Relaxed point defects in Al2InSb3 (Cmc21)

Each is one defect in a periodic cell, named by the atoms that it adds and removes. Nearby atoms may have rearranged, and its site needn't be the most stable one. Unless it was free, the lattice is the bulk crystal's, which may come from another functional.

One Sb vacancy (Al16In8Sb23, charge +3), relaxed in r2SCAN+rVV10:
47
Lattice="0 -7.6539 7.2879 0 -7.6539 -7.2879 13.2574 0 0" pbc="T T T"
Sb 4.349 -8.878 -4.63
Sb 8.905 -8.88 -4.627
Sb 2.376 -5.016 -4.63
Sb 10.87 -5.016 -4.635
Sb 6.629 -5.198 -4.473
Sb 13.254 -9.123 -4.411
In 13.251 -6.37 -4.21
Al 2.292 -10.202 -3.655
Al 10.96 -10.205 -3.651
Al 4.428 -6.417 -3.687
Al 8.825 -6.42 -3.684
In 6.628 -10.2 -3.636
Sb 4.351 -14.082 -0.964
Sb 8.908 -14.083 -0.963
Sb 2.409 -10.244 -0.998
Sb 10.86 -10.242 -0.993
Sb 4.356 -6.487 -1.019
Sb 8.912 -6.49 -1.018
Sb 2.29 -2.549 -0.988
Sb 10.981 -2.54 -0.997
Sb 0.002 -13.892 -0.847
Sb 6.632 -10.092 -0.828
Sb 6.637 -2.438 -0.82
In 6.631 -12.761 0.014
Al 2.274 -12.737 -0.037
Al 10.985 -12.74 -0.038
In 6.637 -5.11 0.02
Al 4.42 -1.238 -0.002
Al 8.85 -1.236 -0.001
In 0.006 -9.468 0.119
Al 4.446 -8.907 0.068
Al 8.819 -8.908 0.071
Al 10.526 -4.83 0.146
In 0.009 -1.269 0.052
Al 2.734 -4.838 0.154
Sb 4.339 -8.878 2.707
Sb 8.913 -8.872 2.711
Sb 2.337 -5.045 2.732
Sb 10.914 -5.044 2.727
Sb 6.626 -5.224 2.826
Sb 0 -9.046 2.863
Al 2.259 -10.213 3.633
Al 10.993 -10.21 3.628
In 13.254 -6.338 3.598
In 6.628 -10.193 3.671
Al 4.424 -6.421 3.671
Al 8.828 -6.418 3.673

One Sb vacancy (Al16In8Sb23, charge -3), relaxed in r2SCAN+rVV10:
47
Lattice="0 -7.6539 7.2879 0 -7.6539 -7.2879 13.2574 0 0" pbc="T T T"
Sb 4.292 -8.923 -4.59
Sb 8.965 -8.925 -4.59
Sb 2.243 -5.105 -4.626
Sb 11.015 -5.106 -4.632
Sb -0.001 -9.205 -4.52
Sb 6.63 -5.284 -4.454
In 6.631 -10.22 -3.626
Al 4.351 -6.416 -3.644
Al 8.908 -6.418 -3.645
Al 2.239 -10.279 -3.503
Al 11.013 -10.289 -3.515
In 0.003 -6.56 -3.515
Sb 4.375 -6.501 -0.955
Sb 8.891 -6.507 -0.955
Sb 10.98 -2.762 -0.978
Sb 2.277 -2.746 -0.979
Sb 4.247 -14.106 -0.936
Sb 9.013 -14.124 -0.937
Sb 2.005 -10.052 -0.855
Sb 11.225 -10.06 -0.87
Sb -0.001 -13.956 -0.807
Sb 6.619 -10.168 -0.796
Sb 6.623 -2.432 -0.786
In 0.016 -6.389 -0.745
In 6.636 -12.883 -0.008
Al 2.194 -12.602 -0.028
Al 11.057 -12.609 -0.036
Al 4.318 -9.026 -0.032
Al 8.923 -9.029 -0.036
In 6.635 -5.164 0.008
In 13.254 -1.376 -0.015
Al 4.311 -1.311 0.009
Al 8.938 -1.327 0.008
Al 2.255 -5.261 0.078
Al 11.024 -5.284 0.072
Sb 0.006 -9.048 2.501
Sb 4.303 -8.958 2.681
Sb 8.965 -8.964 2.68
Sb 10.927 -5.089 2.745
Sb 6.632 -5.287 2.846
Sb 2.335 -5.079 2.754
Al 11.153 -10.25 3.612
Al 2.115 -10.25 3.613
In 0.004 -6.489 3.648
In 6.634 -10.227 3.661
Al 4.383 -6.478 3.671
Al 8.878 -6.486 3.668

One Sb vacancy (Al16In8Sb23, charge -1), relaxed in r2SCAN+rVV10:
47
Lattice="0 -7.6539 7.2879 0 -7.6539 -7.2879 13.2574 0 0" pbc="T T T"
Sb 8.968 -8.903 -4.654
Sb 10.848 -4.985 -4.668
Sb 4.285 -8.906 -4.605
Sb 6.529 -5.249 -4.509
Sb 2.046 -5.14 -4.404
Sb 13.249 -8.817 -4.293
Al 11.101 -10.254 -3.687
In 6.631 -10.177 -3.675
Al 8.796 -6.4 -3.727
Al 2.18 -10.212 -3.592
Al 4.277 -6.41 -3.635
In 12.851 -6.149 -2.912
Sb 9.035 -14.038 -1.065
Sb 11.285 -10.021 -0.982
Sb 8.936 -6.456 -1.047
Sb 11.011 -2.591 -1.033
Sb 4.183 -14.164 -0.918
Sb 2.337 -10.27 -0.908
Sb 4.375 -6.483 -0.95
Sb 2.153 -2.886 -0.883
Sb 13.225 -13.909 -0.787
Sb 6.728 -10.174 -0.846
Sb 6.62 -2.398 -0.85
Al 11.259 -5.212 -0.477
In 6.615 -12.907 -0.069
Al 8.995 -8.958 -0.1
Al 8.911 -1.244 -0.051
Al 11.061 -12.556 -0.032
Al 4.496 -8.988 -0.009
In 0.503 -8.177 -0.032
In 6.672 -5.097 0.009
Al 4.271 -1.409 0.002
Al 2.056 -5.553 0.055
In 0.015 -1.274 0.131
Al 2.145 -12.737 0.158
Sb 11.089 -5.058 2.389
Sb 8.917 -8.836 2.594
Sb 0.024 -9.029 2.728
Sb 4.285 -8.919 2.694
Sb 2.271 -5.052 2.698
Sb 6.613 -5.235 2.835
Al 8.958 -6.339 3.507
In 6.637 -10.192 3.605
Al 11.006 -10.157 3.561
Al 2.177 -10.268 3.707
Al 4.343 -6.426 3.672
In 13.246 -6.395 3.699

One Sb vacancy (Al16In8Sb23, charge -2, atomic moments summing to 0.4 μB), relaxed in r2SCAN+rVV10:
47
Lattice="0 -7.6539 7.2879 0 -7.6539 -7.2879 13.2574 0 0" pbc="T T T"
Sb 4.293 -8.923 -4.622
Sb 8.972 -8.891 -4.588
Sb 2.275 -5.08 -4.622
Sb 0.028 -9.109 -4.5
Sb 6.656 -5.262 -4.482
Sb 11.105 -5.105 -4.532
Al 4.387 -6.414 -3.676
Al 2.231 -10.298 -3.577
In 6.637 -10.201 -3.65
Al 8.926 -6.386 -3.64
Al 11.054 -10.21 -3.54
In 0.14 -6.512 -3.274
Sb 4.227 -14.127 -0.984
Sb 4.328 -6.495 -0.993
Sb 2.217 -2.796 -1.023
Sb 11.017 -2.792 -0.972
Sb 9.078 -14.073 -0.917
Sb 2.031 -10.053 -0.912
Sb 11.216 -9.964 -0.872
Sb 8.859 -6.446 -0.947
Sb 0.02 -13.932 -0.795
Sb 6.633 -10.183 -0.817
Sb 6.635 -2.387 -0.802
In 13.022 -7.263 -0.404
Al 4.341 -9.018 -0.065
Al 2.058 -5.389 -0.085
In 6.634 -12.911 -0.038
Al 2.211 -12.605 -0.024
Al 8.888 -8.958 -0.021
In 6.58 -5.104 0.014
In 13.255 -1.35 -0.004
Al 4.283 -1.347 -0.022
Al 8.976 -1.309 0.013
Al 11.141 -12.566 0.055
Al 11.076 -5.341 0.098
Sb 13.256 -8.98 2.497
Sb 4.321 -8.938 2.646
Sb 2.28 -5.093 2.624
Sb 8.962 -8.923 2.689
Sb 6.626 -5.268 2.846
Sb 10.933 -5.027 2.76
Al 2.145 -10.217 3.565
In 6.637 -10.214 3.649
Al 11.137 -10.222 3.61
Al 4.349 -6.455 3.612
Al 8.89 -6.44 3.684
In 13.247 -6.432 3.679

One Al vacancy (Al15In8Sb24, charge -3), loosely relaxed in r2SCAN+rVV10:
47
Lattice="0 -7.6539 7.2879 0 -7.6539 -7.2879 13.2574 0 0" pbc="T T T"
Sb 8.936 -8.892 -4.623
Sb 4.309 -8.847 -4.626
Sb 10.989 -5.085 -4.635
Sb 0.017 -9.033 -4.478
Sb 6.614 -5.241 -4.487
Al 8.873 -6.392 -3.668
In 0.141 -6.306 -3.651
Al 2.248 -10.213 -3.568
In 6.597 -10.171 -3.627
Al 11.048 -10.219 -3.638
Al 4.3 -6.34 -3.647
Sb 8.941 -14.067 -0.968
Sb 10.985 -10.262 -0.954
Sb 4.304 -6.431 -0.961
Sb 8.939 -6.431 -0.974
Sb 10.965 -2.597 -0.989
Sb 4.078 -13.976 -0.909
Sb 2.311 -10.504 -0.915
Sb 2.296 -2.586 -0.942
Sb 6.601 -10.104 -0.795
Sb 0.013 -6.251 -0.817
Sb 6.607 -2.424 -0.835
Sb 0.262 -13.753 -0.712
In 6.515 -12.872 -0.064
Al 11.124 -12.802 -0.059
Al 4.281 -8.944 -0.053
In 0.133 -8.974 -0.045
Al 8.866 -8.932 -0.024
Al 2.237 -5.054 0.033
In 6.61 -5.126 0.01
Al 11.036 -5.073 -0.002
Al 8.864 -1.253 -0.035
Al 4.381 -1.152 -0.047
In 13.247 -1.155 -0.041
Sb 2.333 -12.691 2.437
Sb 4.282 -8.886 2.657
Sb 8.947 -8.882 2.665
Sb 2.314 -5.051 2.696
Sb 10.982 -5.059 2.68
Sb 0.04 -9.047 2.816
Sb 6.609 -5.236 2.837
In 6.605 -10.188 3.612
Al 11.052 -10.246 3.607
Al 8.875 -6.393 3.637
Al 2.246 -10.35 3.661
Al 4.378 -6.442 3.734
In 0.016 -6.378 3.788

One Al vacancy (Al15In8Sb24, charge -2, atomic moments summing to 0.5 μB), loosely relaxed in r2SCAN+rVV10:
47
Lattice="0 -7.6539 7.2879 0 -7.6539 -7.2879 13.2574 0 0" pbc="T T T"
Sb 8.935 -8.886 -4.622
Sb 4.309 -8.841 -4.611
Sb 10.985 -5.082 -4.632
Sb 0.014 -9.014 -4.47
Sb 6.617 -5.24 -4.482
Al 8.875 -6.389 -3.663
In 0.143 -6.282 -3.662
Al 2.241 -10.232 -3.618
In 6.608 -10.168 -3.635
Al 11.043 -10.213 -3.644
Al 4.303 -6.325 -3.645
Sb 8.937 -14.094 -0.973
Sb 2.329 -10.49 -0.951
Sb 10.962 -10.275 -0.963
Sb 4.28 -6.464 -0.964
Sb 8.934 -6.415 -0.972
Sb 10.988 -2.595 -0.984
Sb 4.078 -13.921 -0.916
Sb 2.294 -2.588 -0.944
Sb 6.631 -10.112 -0.805
Sb 0.029 -6.292 -0.83
Sb 6.578 -2.409 -0.833
Sb 0.251 -13.719 -0.73
In 6.542 -12.873 -0.055
Al 11.101 -12.812 -0.051
In 0.09 -9.026 -0.014
Al 4.335 -8.983 -0.009
Al 8.872 -8.917 -0.011
Al 2.231 -5.073 0.032
In 6.588 -5.134 0.003
Al 11.053 -5.091 -0.002
Al 8.86 -1.281 -0.03
In 0.006 -1.151 -0.03
Al 4.353 -1.14 -0.023
Sb 2.342 -12.68 2.419
Sb 4.29 -8.88 2.682
Sb 8.947 -8.879 2.672
Sb 2.305 -5.067 2.681
Sb 10.983 -5.054 2.675
Sb 0.038 -9.049 2.829
Sb 6.615 -5.23 2.829
In 6.614 -10.188 3.616
Al 11.048 -10.244 3.613
Al 8.878 -6.389 3.635
Al 2.249 -10.341 3.664
Al 4.385 -6.413 3.724
In 0.005 -6.369 3.776

One In vacancy (Al16In7Sb24, charge -3), relaxed in r2SCAN+rVV10:
47
Lattice="0 -7.6539 7.2879 0 -7.6539 -7.2879 13.2574 0 0" pbc="T T T"
Sb 4.28 -8.879 -4.598
Sb 8.969 -8.88 -4.606
Sb 6.622 -5.263 -4.452
Sb 2.022 -5.199 -4.515
Sb 11.214 -5.198 -4.525
Sb 13.254 -8.752 -4.337
Al 2.106 -10.217 -3.682
In 6.626 -10.155 -3.666
Al 11.142 -10.216 -3.69
Al 4.275 -6.337 -3.7
Al 8.967 -6.341 -3.704
Sb 0.003 -6.245 -1.173
Sb 4.286 -14.075 -0.958
Sb 8.965 -14.075 -0.961
Sb 2.268 -10.269 -0.977
Sb 10.984 -10.263 -0.984
Sb 4.29 -6.416 -0.985
Sb 8.969 -6.413 -0.987
Sb 2.283 -2.614 -0.977
Sb 10.973 -2.617 -0.981
Sb 13.255 -13.916 -0.803
Sb 6.629 -10.085 -0.825
Sb 6.625 -2.429 -0.827
In 6.627 -12.798 0.006
Al 4.359 -8.908 -0.033
Al 8.895 -8.903 -0.033
In 0 -8.799 -0.016
In 6.63 -5.152 -0.014
Al 2.116 -5.123 -0.028
Al 11.145 -5.127 -0.032
Al 4.361 -1.264 0.004
Al 8.892 -1.265 -0.004
Al 2.216 -12.708 0.117
Al 11.03 -12.704 0.109
In -0.001 -1.309 0.144
Sb 4.289 -8.902 2.662
Sb 8.961 -8.896 2.664
Sb 2.285 -5.056 2.66
Sb 10.969 -5.059 2.655
Sb -0.001 -9.051 2.818
Sb 6.622 -5.234 2.829
Al 2.22 -10.347 3.6
Al 11.034 -10.343 3.596
In 6.627 -10.198 3.613
Al 4.358 -6.413 3.642
Al 8.89 -6.408 3.637
In -0.001 -6.379 3.685

One In vacancy (Al16In7Sb24, charge -2, atomic moments summing to 0.5 μB), relaxed in r2SCAN+rVV10:
47
Lattice="0 -7.6539 7.2879 0 -7.6539 -7.2879 13.2574 0 0" pbc="T T T"
Sb 4.31 -8.867 -4.607
Sb 8.939 -8.865 -4.609
Sb 2.019 -5.231 -4.515
Sb 6.619 -5.226 -4.457
Sb 11.21 -5.231 -4.529
Sb 13.252 -8.781 -4.382
In 6.626 -10.173 -3.654
Al 11.088 -10.172 -3.652
Al 4.295 -6.326 -3.69
Al 8.942 -6.328 -3.693
Al 2.159 -10.17 -3.649
Sb 0.005 -6.262 -1.205
Sb 4.289 -14.081 -0.965
Sb 8.962 -14.082 -0.968
Sb 2.273 -10.275 -0.957
Sb 10.983 -10.266 -0.959
Sb 4.296 -6.417 -0.981
Sb 8.965 -6.415 -0.983
Sb 2.282 -2.63 -0.968
Sb 10.972 -2.634 -0.973
Sb 13.254 -13.907 -0.816
Sb 6.63 -10.089 -0.822
Sb 6.626 -2.434 -0.833
In 6.628 -12.802 0.002
Al 4.365 -8.91 -0.027
Al 8.889 -8.906 -0.025
In 0.004 -8.809 -0.013
In 6.631 -5.153 -0.011
Al 11.152 -5.152 -0.035
Al 2.112 -5.148 -0.03
Al 4.369 -1.273 -0.002
Al 8.886 -1.274 -0.007
Al 2.224 -12.733 0.116
Al 11.021 -12.729 0.106
In 13.256 -1.297 0.089
Sb 4.264 -8.899 2.663
Sb 8.988 -8.896 2.666
Sb 2.26 -5.023 2.657
Sb 10.992 -5.027 2.651
Sb -0.001 -9.053 2.815
Sb 6.623 -5.246 2.829
Al 2.204 -10.351 3.615
Al 11.05 -10.349 3.611
In 6.628 -10.159 3.611
Al 4.342 -6.393 3.641
Al 8.905 -6.391 3.636
In 13.256 -6.368 3.681

One interstitial Sb atom (Al16In8Sb25, charge +1), relaxed in r2SCAN+rVV10:
49
Lattice="0 -7.6539 7.2879 0 -7.6539 -7.2879 13.2574 0 0" pbc="T T T"
Sb 7.136 -8.335 -5.457
Sb 9.954 -8.418 -5.014
Sb 3.952 -8.875 -4.584
Sb 2.245 -5.066 -4.597
Sb 10.995 -4.886 -4.635
Sb 13.195 -9.123 -4.418
Sb 6.575 -5.298 -4.438
In 13.203 -6.386 -3.657
Al 8.971 -6.286 -3.674
Al 10.974 -10.372 -3.602
In 6.269 -10.265 -3.612
Al 4.268 -6.441 -3.601
Al 2.086 -10.354 -3.537
Sb 8.912 -13.983 -1.071
Sb 11.059 -2.675 -1.069
Sb 10.95 -10.27 -0.958
Sb 8.924 -6.477 -1.012
Sb 2.305 -2.639 -0.973
Sb 4.295 -14.117 -0.941
Sb 2.3 -10.313 -0.904
Sb 4.271 -6.452 -0.936
Sb 13.227 -13.961 -0.798
Sb 6.606 -10.075 -0.841
Sb 13.254 -6.284 -0.845
Sb 6.655 -2.47 -0.707
Al 9.07 -1.174 -0.256
Al 11.008 -5.13 -0.059
Al 2.201 -12.786 0.03
In 6.582 -12.767 -0.004
Al 11.012 -12.744 -0.007
In 0.006 -8.954 -0.014
Al 4.372 -8.925 0.022
Al 8.86 -8.935 -0.032
In 6.614 -5.21 -0.008
Al 2.2 -5.087 0.021
In 0.026 -1.337 0.05
Al 4.333 -1.273 0.05
Sb 8.911 -8.856 2.649
Sb 10.915 -5.113 2.606
Sb 4.298 -8.937 2.693
Sb 2.282 -5.099 2.691
Sb 0.057 -8.976 2.789
Sb 6.543 -5.257 2.797
Al 11.081 -10.097 3.576
Al 8.806 -6.367 3.572
Al 2.2 -10.261 3.656
In 6.643 -10.169 3.672
Al 4.343 -6.468 3.672
In 13.227 -6.345 3.676

One interstitial Sb atom (Al16In8Sb25, charge +3), loosely relaxed in r2SCAN+rVV10:
49
Lattice="0 -7.6539 7.2879 0 -7.6539 -7.2879 13.2574 0 0" pbc="T T T"
Sb 6.626 -7.661 -6.128
Sb 4.273 -8.92 -4.621
Sb 8.981 -8.921 -4.624
Sb 2.269 -5.08 -4.606
Sb 10.976 -5.094 -4.614
Sb 13.25 -9.049 -4.467
Sb 6.63 -5.184 -4.407
Al 2.138 -10.345 -3.599
In 6.63 -10.272 -3.641
Al 11.115 -10.338 -3.606
Al 4.328 -6.399 -3.625
Al 8.92 -6.408 -3.619
In 13.255 -6.381 -3.585
Sb 2.34 -10.303 -0.959
Sb 10.951 -10.307 -0.966
Sb 4.29 -6.409 -0.966
Sb 8.98 -6.422 -0.962
Sb 2.189 -2.678 -0.999
Sb 11.061 -2.678 -1.008
Sb 4.354 -14.096 -0.914
Sb 8.919 -14.108 -0.929
Sb 6.644 -9.839 -0.866
Sb 0.013 -13.925 -0.846
Sb 0.011 -6.326 -0.787
Sb 6.622 -2.516 -0.83
In 6.644 -12.47 -0.06
Al 4.243 -1.369 -0.078
Al 8.998 -1.374 -0.085
Al 2.218 -12.758 0.035
Al 11.046 -12.767 0.029
In 0.01 -9.015 -0.01
Al 4.332 -8.858 0.006
Al 8.957 -8.87 0.012
In 6.638 -5.236 0.023
Al 2.213 -5.115 0.035
Al 11.06 -5.117 0.017
In 13.255 -1.265 0.022
Sb 4.253 -8.898 2.672
Sb 9.005 -8.897 2.677
Sb 2.318 -5.115 2.703
Sb 10.934 -5.103 2.683
Sb 13.254 -9.071 2.793
Sb 6.63 -5.289 2.829
Al 2.19 -10.274 3.631
Al 11.061 -10.286 3.625
In 6.628 -9.995 3.615
In 13.252 -6.402 3.641
Al 4.408 -6.446 3.67
Al 8.859 -6.439 3.653

One interstitial Sb atom (Al16In8Sb25, charge -1), relaxed in r2SCAN+rVV10:
49
Lattice="0 -7.6539 7.2879 0 -7.6539 -7.2879 13.2574 0 0" pbc="T T T"
Sb 2.007 -6.703 -5.026
Sb 4.521 -9.029 -4.561
Sb 9.004 -8.925 -4.614
Sb 10.95 -5.067 -4.628
Sb 13.117 -9.255 -4.412
Sb 6.713 -5.369 -4.376
Al 2.249 -10.174 -3.701
Al 4.36 -6.479 -3.685
Al 10.916 -10.421 -3.599
In 6.784 -10.323 -3.604
Al 8.963 -6.481 -3.617
In 13.026 -6.521 -3.496
Sb 4.318 -14.08 -0.972
Sb 2.273 -10.248 -1.042
Sb 8.918 -6.489 -0.952
Sb 4.251 -6.428 -1.021
Sb 10.922 -2.637 -0.96
Sb 8.891 -14.13 -0.939
Sb 13.23 -13.9 -0.87
Sb 10.896 -10.298 -0.935
Sb 2.267 -2.553 -0.909
Sb 6.594 -10.125 -0.78
Sb 6.59 -2.46 -0.824
Sb 13.211 -6.276 -0.731
Al 10.99 -12.784 -0.014
Al 2.228 -12.722 0.01
In 13.238 -9.001 -0.002
Al 4.338 -8.901 -0.004
Al 8.821 -8.949 0.041
In 6.585 -5.162 -0.041
Al 2.214 -5.056 -0.007
Al 10.953 -5.101 0.026
Al 8.838 -1.303 0.003
In 6.599 -12.805 0.101
In 13.192 -1.269 0.059
Al 4.387 -1.244 0.057
Sb 3.399 -11.836 2.309
Sb 8.902 -9.018 2.703
Sb 4.381 -8.693 2.688
Sb 10.854 -5.186 2.683
Sb 2.286 -5.026 2.673
Sb 13.215 -9.059 2.823
Sb 6.711 -5.302 2.788
In 6.557 -10.287 3.641
In 13.227 -6.358 3.614
Al 11.014 -10.285 3.671
Al 2.237 -10.009 3.721
Al 8.839 -6.58 3.682
Al 4.434 -6.263 3.667

One interstitial Sb atom (Al16In8Sb25, charge -3), loosely relaxed in r2SCAN+rVV10:
49
Lattice="0 -7.6539 7.2879 0 -7.6539 -7.2879 13.2574 0 0" pbc="T T T"
Sb 6.599 -6.534 -5.461
Sb 2.355 -5.152 -4.659
Sb 10.887 -5.155 -4.666
Sb 13.243 -9.154 -4.552
Sb 4.186 -8.865 -4.531
Sb 9.066 -8.88 -4.522
In 6.622 -10.204 -3.879
In 13.245 -6.457 -3.753
Al 2.187 -10.363 -3.706
Al 11.057 -10.374 -3.697
Al 4.638 -6.182 -3.655
Al 8.589 -6.198 -3.668
Sb 6.617 -4.225 -3.339
Sb 2.251 -10.41 -1.039
Sb 11.01 -10.406 -1.03
Sb 6.63 -10.003 -1.027
Sb 4.282 -6.574 -1.011
Sb 9 -6.564 -1.026
Sb 2.388 -2.654 -1.026
Sb 10.868 -2.662 -1.027
Sb 0.017 -14.044 -0.852
Sb 0.005 -6.351 -0.925
Sb 6.629 -2.601 -0.664
In 6.653 -12.703 -0.466
Al 2.267 -12.872 -0.053
Al 11.02 -12.872 -0.054
Al 4.315 -9.037 -0.107
Al 8.943 -9.026 -0.104
Al 2.236 -5.144 -0.108
Al 11.04 -5.148 -0.092
In 13.253 -1.462 -0.101
In 0.005 -9.033 -0.006
In 6.643 -5.371 -0.008
Al 8.82 -1.252 0.095
Al 4.438 -1.234 0.086
Sb 4.29 -9.016 2.51
Sb 8.979 -9.021 2.516
Sb 2.224 -5.128 2.555
Sb 11.019 -5.142 2.572
Sb 0.014 -9.188 2.812
Sb 6.629 -5.349 2.815
Al 8.956 -6.555 3.438
Al 4.281 -6.54 3.412
Al 2.277 -10.327 3.579
Al 10.994 -10.332 3.577
In 0.008 -6.497 3.609
In 6.632 -8.547 4.238
Sb 4.294 -6.525 6.088
Sb 8.997 -6.543 6.111

One interstitial Sb atom (Al16In8Sb25, charge -2, atomic moments summing to 0.5 μB), relaxed in r2SCAN+rVV10:
49
Lattice="0 -7.6539 7.2879 0 -7.6539 -7.2879 13.2574 0 0" pbc="T T T"
Sb 6.621 -6.526 -5.428
Sb 2.345 -5.145 -4.67
Sb 10.914 -5.14 -4.673
Sb 0.002 -9.155 -4.54
Sb 4.179 -8.91 -4.547
Sb 9.088 -8.915 -4.535
In 6.632 -10.185 -3.863
Al 2.185 -10.384 -3.681
Al 11.081 -10.388 -3.685
In 13.254 -6.457 -3.748
Al 4.562 -6.29 -3.701
Al 8.688 -6.282 -3.711
Sb 6.617 -4.321 -3.343
Sb 2.266 -10.389 -1.018
Sb 11.009 -10.388 -1.023
Sb 6.635 -10.007 -1.017
Sb 4.272 -6.571 -1.023
Sb 8.979 -6.56 -1.036
Sb 2.367 -2.663 -1.028
Sb 10.878 -2.65 -1.028
Sb 0.004 -14.046 -0.862
Sb 13.251 -6.337 -0.927
Sb 6.63 -2.538 -0.696
In 6.641 -12.711 -0.482
Al 2.24 -12.854 -0.058
Al 11.023 -12.853 -0.06
Al 4.345 -9.029 -0.078
Al 8.929 -9.023 -0.089
Al 2.225 -5.145 -0.104
Al 11.024 -5.135 -0.106
In 13.255 -1.452 -0.084
In 0.009 -9.016 -0.018
In 6.626 -5.34 -0.04
Al 4.404 -1.254 0.07
Al 8.837 -1.242 0.086
Sb 4.353 -9.045 2.562
Sb 8.926 -9.042 2.553
Sb 2.223 -5.142 2.561
Sb 11.024 -5.146 2.559
Sb 0.014 -9.188 2.795
Sb 6.624 -5.311 2.782
Al 4.292 -6.533 3.421
Al 8.948 -6.535 3.423
Al 2.277 -10.325 3.581
Al 10.996 -10.319 3.581
In 0 -6.509 3.602
In 6.64 -8.439 4.314
Sb 4.272 -6.52 6.107
Sb 8.994 -6.524 6.105

Sb in place of one Al atom (Al31In16Sb49, charge +2), relaxed in r2SCAN+rVV10:
96
Lattice="0 -15.3079 0 -13.2574 -7.6539 0 0 -7.6539 -14.5758" pbc="T T T"
Sb -11.023 -28.047 -14.563
Al -4.383 -24.215 -14.561
Al -11.013 -20.41 -14.558
In -6.619 -20.445 -14.556
Al -4.398 -16.568 -14.561
Al -2.231 -12.742 -14.567
Al -8.793 -24.194 -14.531
Al -2.278 -20.349 -14.535
In -13.242 -16.712 -14.521
Al -8.879 -16.642 -14.53
In -0.079 -16.575 -14.52
In -6.548 -12.738 -14.518
Sb -8.912 -24.162 -11.879
Sb -10.949 -20.351 -11.892
Sb -2.331 -20.329 -11.88
Sb -8.937 -16.545 -11.878
Sb -4.321 -16.519 -11.896
Sb -2.31 -12.695 -11.9
Sb -4.313 -8.866 -11.896
Sb -6.629 -20.51 -11.744
Sb -13.255 -16.711 -11.722
Sb -0.016 -16.669 -11.723
Sb -6.61 -12.841 -11.722
Sb -10.963 -12.704 -11.709
Al -11.02 -25.438 -10.919
Al -8.864 -21.677 -10.917
Al -4.407 -21.701 -10.923
Al -11.019 -17.883 -10.906
Al -2.249 -17.855 -10.908
In -6.611 -17.827 -10.908
Al -8.796 -14.086 -10.915
Al -4.379 -14.046 -10.922
In -0.004 -13.969 -10.908
In -6.612 -10.15 -10.895
Al -2.249 -10.226 -10.922
In -0.094 -6.388 -10.891
Sb -4.32 -21.75 -8.255
Sb -4.319 -14.098 -8.254
Sb -2.31 -10.267 -8.253
Sb -10.948 -25.576 -8.249
Sb -8.93 -21.745 -8.247
Sb -10.949 -17.919 -8.238
Sb -2.312 -17.922 -8.244
Sb -8.932 -14.09 -8.246
Sb -6.625 -17.757 -8.096
Sb -0.003 -13.929 -8.09
Sb -6.622 -10.1 -8.086
Sb -0.002 -6.276 -8.08
Al -8.857 -24.225 -7.292
Al -11.018 -20.404 -7.302
In -6.62 -20.447 -7.284
Al -2.246 -20.4 -7.284
Al -8.859 -16.579 -7.293
Al -4.392 -16.572 -7.285
In -0.006 -16.622 -7.286
In -6.614 -12.792 -7.278
Al -11.017 -12.747 -7.284
Al -2.24 -12.745 -7.293
In -0.005 -8.977 -7.281
Al -4.385 -8.917 -7.286
Sb -10.948 -20.343 -4.613
Sb -8.924 -16.508 -4.615
Sb -4.316 -16.515 -4.612
Sb -10.947 -12.693 -4.612
Sb -2.325 -12.679 -4.616
Sb -8.931 -8.876 -4.613
Sb -4.318 -8.86 -4.613
Sb -2.309 -5.035 -4.611
Sb -6.615 -20.503 -4.458
Sb 0.001 -16.702 -4.461
Sb -6.626 -12.856 -4.457
Sb -0.007 -9.015 -4.456
Al -8.859 -21.69 -3.713
Al -11.022 -17.857 -3.714
In -6.622 -17.813 -3.653
In -0.007 -13.995 -3.736
Al -11.017 -10.212 -3.654
Al -2.238 -10.204 -3.653
Al -2.244 -17.866 -3.647
Al -8.862 -14.031 -3.649
Al -4.394 -14.04 -3.648
In -6.617 -10.166 -3.649
Al -4.386 -6.385 -3.647
In -0.003 -6.323 -3.64
Sb -10.957 -17.743 -1.004
Sb -8.934 -14.087 -0.974
Sb -4.306 -14.09 -0.973
Sb -10.946 -10.286 -0.98
Sb -2.32 -10.252 -0.98
Sb -8.797 -6.506 -0.999
Sb -4.31 -6.443 -0.972
Sb -2.317 -2.607 -0.971
Sb -0.123 -14.02 -0.871
Sb -6.611 -17.741 -0.833
Sb -13.252 -13.91 -0.821
Sb -6.628 -10.091 -0.827
